Crystal record: Ca4ClF3At4 (I-42m)

Ca4ClF3At4 was built from CaFAt (P4/nmm; itself a constructed crystal) by replacing 25% of the F by Cl in an ordered pattern.

HSE06+D3: hybrid DFT (VASP), gave the structure
r2SCAN+D3(BJ): meta-GGA DFT (our DFT code), relaxed for itself
r2SCAN+D3(BJ)-ATM: meta-GGA DFT (our DFT code), relaxed for itself

Computing times, on virtual CPUs of a shared AMD EPYC server
Method | k-points | One run
HSE06+D3 (VASP) | 2×2×2 | not given
r2SCAN+D3(BJ) (our DFT code) | 4×4×4 | 2.3 min on 1 CPU
r2SCAN+D3(BJ)-ATM (our DFT code) | 4×4×4 | 91 s on 1 CPU
mBEEF (VASP) | 4×4×4 | not given
HSE06+BSE (VASP) | 4×4×4 | not given
One run is the wall time to compute the 12-atom cell from scratch, at fixed geometry with those k-points, plus any analysis of its bands, orbitals and charges, which differs between methods. Semilocal runs correct the energies, forces and stresses of HSE06+D3 (VASP) for a coarse k-mesh, and a single run's time leaves them out. The time of a method with +BSE in its name includes its semilocal bands and screening, but not the run whose gap it borrows.

Spin-orbit coupling splits the 6p bands of At by 2 eV or more, so the gaps, masses and densities of states of a method without it are rough. HSE06+D3 (VASP): In tests on layered crystals, this functional mostly had a layer's own lattice within 1%, but put the layers 2 to 3% too far apart. The HSE06+D3 k-mesh is coarse, which can put its gap about 0.1 eV off.

{"space_group": "I-42m (No. 121)", "abc_angstrom": [5.888, 5.888, 19.343], "angles": [90, 90, 90], "sites": [["Cl", "2a", 0, 0, 0], ["F", "2b", 0, 0, 0.5], ["F", "4c", 0, 0.5, 0], ["Ca", "8i", 0.2287, 0.2287, 0.429], ["At", "8i", 0.2501, 0.2501, 0.1605]]}

At 0 K, HSE06+D3 finds no imaginary vibration at the zone centre.

Band gap (eV): HSE06+D3 gives 3.98, r2SCAN+D3(BJ) gives 3.76, r2SCAN+D3(BJ)-ATM gives 3.75
Formation energy (eV/atom): r2SCAN+D3(BJ) gives −2.829, r2SCAN+D3(BJ)-ATM gives −2.827
Volume per atom (Å³): HSE06+D3 gives 27.94, r2SCAN+D3(BJ) gives 27.19, r2SCAN+D3(BJ)-ATM gives 27.38
Mean static permittivity: r2SCAN+D3(BJ)-ATM gives 13.7
Harmonic-mean electron mass (m_e): r2SCAN+D3(BJ) gives 0.280, r2SCAN+D3(BJ)-ATM gives 0.279

In HSE06+D3 the gap is indirect; the conduction edge is mainly At s and Ca s. Excitons were added by the Bethe-Salpeter equation (HSE06+BSE, in VASP), on PBEsol bands moved rigidly to the gap of HSE06+D3. The equation's k-mesh and limited bands can put its refractive index 5% off, or 10% near the absorption edge. HSE06's gap is often 1 to 3 eV too narrow in a wide-gap crystal, and about 1 eV in a thin film, which puts the excitons too low by as much, and an index up to 15% too high. In HSE06+BSE, the mean refractive index at 589 nm is 2.29.